Relaxed surfaces of Fe4SiGe3 (R3)

Miller indices refer to the conventional cell with roughly a = 6.6 Å, c = 8.1 Å. A slab's termination, or an adsorbate's site, needn't be the most stable one. Unless it was free, the lattice is the bulk crystal's, which may come from another functional.

A (10-11) slab (16 Fe, 12 Ge and 4 Si atoms, net moment 1.8 μB), relaxed in r2SCAN with the first 16 atoms held:
32
Lattice="4.5485 0 0 -0.0143 4.624 0 0 0 31.6864" pbc="T T F"
Fe 2.815 0.696 11.76
Ge 3.79 3.07 11.843
Si 0.691 0.772 12.78
Fe 1.588 3.008 12.863
Fe 3.88 4.026 14.058
Ge 2.932 1.587 14.166
Ge 1.488 3.91 15.097
Fe 0.572 1.67 15.235
Fe 2.768 0.726 16.451
Ge 3.743 3.1 16.534
Si 0.643 0.803 17.471
Fe 1.541 3.038 17.554
Fe 3.833 4.057 18.748
Ge 2.885 1.617 18.856
Ge 1.44 3.94 19.787
Fe 0.525 1.7 19.926
Ge 3.724 2.952 6.973
Fe 2.842 0.595 7.173
Si 0.597 0.643 7.897
Fe 1.513 2.918 8.148
Fe 3.924 3.914 9.365
Ge 2.986 1.548 9.462
Ge 1.538 3.899 10.402
Fe 0.616 1.633 10.525
Fe 2.718 0.758 21.152
Ge 3.67 3.079 21.245
Si 0.597 0.799 22.158
Fe 1.471 3.087 22.33
Fe 3.738 4.072 23.442
Ge 2.819 1.653 23.783
Fe 0.516 2.032 24.306
Ge 1.271 4.291 24.778

A (11-20) slab (32 Fe, 24 Ge and 8 Si atoms), relaxed in r2SCAN with the first 24 atoms held:
64
Lattice="6.4761 0 0 -0.0233 9.3815 0 0 0 26.6772" pbc="T T F"
Fe 3.259 4.089 11.595
Fe 3.248 8.78 11.595
Fe 1.605 1.768 11.835
Fe 1.593 6.459 11.835
Fe 5.603 0.582 12.533
Si 1.035 3.995 12.519
Fe 5.592 5.273 12.533
Si 1.023 8.686 12.519
Ge 4.845 3.052 13.112
Ge 4.834 7.742 13.112
Ge 3.198 0.678 13.565
Ge 3.186 5.369 13.565
Fe 2.468 2.957 14.077
Fe 2.456 7.648 14.077
Ge 0.553 1.602 14.166
Ge 0.542 6.293 14.166
Fe 6.444 4.051 14.843
Fe 6.432 8.742 14.843
Fe 4.789 1.73 15.082
Fe 4.777 6.421 15.082
Fe 2.312 0.544 15.78
Si 4.22 3.957 15.766
Fe 2.3 5.235 15.78
Si 4.208 8.648 15.766
Ge 3.446 0.477 6.949
Ge 3.434 5.167 6.949
Ge 0.643 1.814 7.423
Ge 0.631 6.505 7.423
Fe 2.812 2.8 7.727
Fe 2.8 7.491 7.727
Fe 0.035 4.229 8.349
Fe 0.023 8.92 8.349
Fe 4.915 1.725 8.551
Fe 4.903 6.416 8.551
Fe 2.364 0.698 9.216
Si 4.288 4.004 9.217
Fe 2.352 5.389 9.216
Si 4.277 8.694 9.217
Ge 1.59 3.104 9.851
Ge 1.578 7.795 9.851
Ge 0.006 0.772 10.328
Ge -0.006 5.462 10.328
Fe 5.734 3.022 10.815
Fe 5.722 7.712 10.815
Ge 3.827 1.642 10.92
Ge 3.815 6.332 10.92
Ge 1.569 2.984 16.366
Ge 1.558 7.675 16.366
Ge 6.298 0.6 16.803
Ge 6.287 5.291 16.803
Fe 5.65 2.893 17.247
Fe 5.638 7.584 17.247
Ge 3.721 1.587 17.823
Ge 3.709 6.278 17.823
Fe 3.236 3.973 18.126
Fe 3.224 8.663 18.126
Fe 1.351 1.621 18.323
Fe 1.339 6.311 18.323
Si 1.069 3.936 18.981
Si 1.057 8.627 18.981
Fe 5.505 0.374 19.078
Fe 5.493 5.065 19.078
Ge 5.476 2.714 19.787
Ge 5.465 7.404 19.787

A (01-12) slab (32 Fe, 24 Ge and 8 Si atoms), relaxed in r2SCAN with the first 26 atoms held:
64
Lattice="4.5485 0 0 -0.1236 13.2154 0 0 0 26.8717" pbc="T T F"
Ge 3.757 4.427 10.946
Ge 3.695 11.035 10.946
Fe 0.587 2.498 11.047
Fe 0.525 9.106 11.047
Fe 1.555 5.107 11.709
Fe 1.493 11.715 11.709
Fe 3.909 0.065 11.827
Fe 3.847 6.673 11.827
Ge 1.517 0.72 12.642
Fe 2.782 2.696 12.573
Ge 1.455 7.328 12.642
Fe 2.72 9.304 12.573
Si 0.657 3.474 13.237
Si 0.596 10.082 13.237
Ge 2.899 5.031 13.635
Ge 2.837 11.639 13.635
Ge 3.771 1.17 14.229
Ge 3.71 7.778 14.229
Fe 0.539 5.849 14.33
Fe 0.477 12.456 14.33
Fe 1.569 1.85 14.991
Fe 1.507 8.458 14.991
Fe 3.862 3.416 15.109
Fe 3.8 10.024 15.109
Ge 1.469 4.071 15.924
Ge 1.407 10.679 15.924
Ge 2.747 5.377 6.831
Ge 2.685 11.985 6.831
Ge 3.767 1.157 7.475
Ge 3.706 7.764 7.475
Fe 0.423 5.745 7.836
Fe 0.361 12.352 7.836
Fe 1.532 1.707 8.462
Fe 3.815 3.377 8.503
Fe 1.47 8.315 8.462
Fe 3.753 9.985 8.503
Ge 1.488 4.001 9.183
Ge 1.426 10.609 9.183
Fe 2.811 5.962 9.307
Fe 2.749 12.57 9.307
Si 0.702 0.1 9.999
Si 0.64 6.708 9.999
Ge 2.956 1.672 10.35
Ge 2.894 8.28 10.35
Fe 2.785 6.009 15.893
Fe 2.723 12.617 15.893
Si 0.725 0.205 16.485
Si 0.663 6.812 16.485
Ge 2.884 1.747 16.918
Ge 2.822 8.355 16.918
Fe 0.546 2.496 17.55
Fe 0.484 9.104 17.55
Ge 3.723 4.512 17.723
Ge 3.661 11.119 17.723
Fe 3.999 0.206 18.357
Fe 1.485 5.19 18.365
Fe 3.937 6.813 18.357
Fe 1.423 11.798 18.365
Fe 2.829 2.761 19.165
Fe 2.768 9.369 19.165
Ge 1.622 0.746 19.401
Ge 1.56 7.354 19.401
Si 0.615 3.373 19.767
Si 0.554 9.981 19.767

A (11-23) slab (24 Fe, 18 Ge and 6 Si atoms, net moment 1.9 μB), relaxed in r2SCAN with the first 16 atoms held:
48
Lattice="4.5485 0 0 -0.1093 10.4855 0 0 0 25.1842" pbc="T T F"
Fe 2.782 5.117 11.225
Ge 3.71 10.461 11.207
Fe 3.909 2.385 11.34
Ge 2.899 7.667 11.502
Si 0.657 6.063 11.612
Fe 1.617 0.861 11.718
Ge 1.517 3.262 11.909
Fe 0.539 8.661 11.906
Ge 3.771 4.186 13.275
Fe 2.734 9.327 13.293
Fe 3.862 6.594 13.409
Ge 2.961 1.391 13.571
Si 0.61 10.273 13.681
Fe 1.569 5.071 13.786
Fe 0.601 2.385 13.975
Ge 1.469 7.472 13.977
Ge 3.708 2.016 6.91
Ge 1.53 5.338 6.91
Ge 2.636 9.816 7.06
Fe 2.885 7.267 7.167
Fe 3.888 4.45 7.344
Si 0.656 7.91 7.507
Fe 1.458 3 7.618
Fe 0.453 0.21 7.87
Fe 2.835 0.904 9.111
Ge 3.736 6.271 9.146
Fe 3.82 8.759 9.21
Ge 2.95 3.452 9.444
Si 0.673 1.831 9.565
Fe 0.64 4.454 9.715
Fe 1.512 7.138 9.69
Ge 1.458 9.518 9.81
Fe 2.885 2.965 15.411
Ge 3.767 8.414 15.409
Fe 3.852 0.383 15.514
Si 0.68 3.962 15.716
Ge 2.854 5.566 15.707
Fe 1.559 9.301 15.946
Fe 0.542 6.473 15.964
Ge 1.477 1.176 16.242
Fe 2.672 7.342 17.401
Fe 3.927 4.496 17.573
Fe 4.064 9.838 17.649
Ge 3.832 1.943 17.751
Fe 1.619 3.101 17.78
Si 0.369 7.467 18.055
Ge 1.643 5.368 18.461
Ge 1.814 9.486 18.497

A (3-1-21) slab (24 Fe, 18 Ge and 6 Si atoms, net moment 1.1 μB), relaxed in r2SCAN with the first 16 atoms held:
48
Lattice="4.5485 0 0 -0.0807 10.432 0 0 0 25.2754" pbc="T T F"
Si 0.752 1.073 11.228
Fe 1.617 6.397 11.261
Fe 0.601 9.116 11.426
Ge 1.564 3.807 11.552
Fe 2.877 0.189 11.743
Ge 3.819 5.453 11.651
Fe 3.957 2.821 11.901
Ge 2.961 8.19 11.968
Fe 1.664 2.192 13.34
Si 0.719 7.3 13.307
Fe 0.649 4.911 13.505
Ge 1.531 10.034 13.631
Ge 3.866 1.248 13.73
Fe 2.844 6.417 13.822
Ge 3.008 3.985 14.047
Fe 3.923 9.048 13.98
Ge 1.928 1.129 6.825
Ge 3.173 6.185 6.879
Si 0.714 9.324 7.099
Fe 1.466 4.547 7.213
Ge 3.717 3.454 7.377
Fe 0.809 6.985 7.371
Fe 2.975 8.527 7.618
Fe 4.17 0.813 7.78
Fe 1.631 0.216 9.189
Si 0.65 5.275 9.234
Fe 0.698 2.843 9.259
Ge 1.491 8.008 9.487
Ge 3.769 9.695 9.612
Fe 2.851 4.371 9.655
Fe 3.78 7.043 9.697
Ge 3.044 1.994 9.804
Fe 1.598 8.422 15.406
Si 0.766 3.069 15.49
Fe 0.723 0.698 15.677
Ge 1.584 5.858 15.704
Ge 3.832 7.438 15.796
Fe 2.944 2.228 15.996
Fe 3.953 4.844 16.088
Ge 2.932 10.203 16.153
Fe 1.805 4.251 17.447
Si 0.731 9.302 17.605
Fe 0.743 6.95 17.688
Fe 4.188 0.917 17.865
Fe 2.925 8.42 17.898
Ge 1.886 1.66 18.153
Ge 4.043 3.528 18.204
Ge 3.037 6.069 18.438
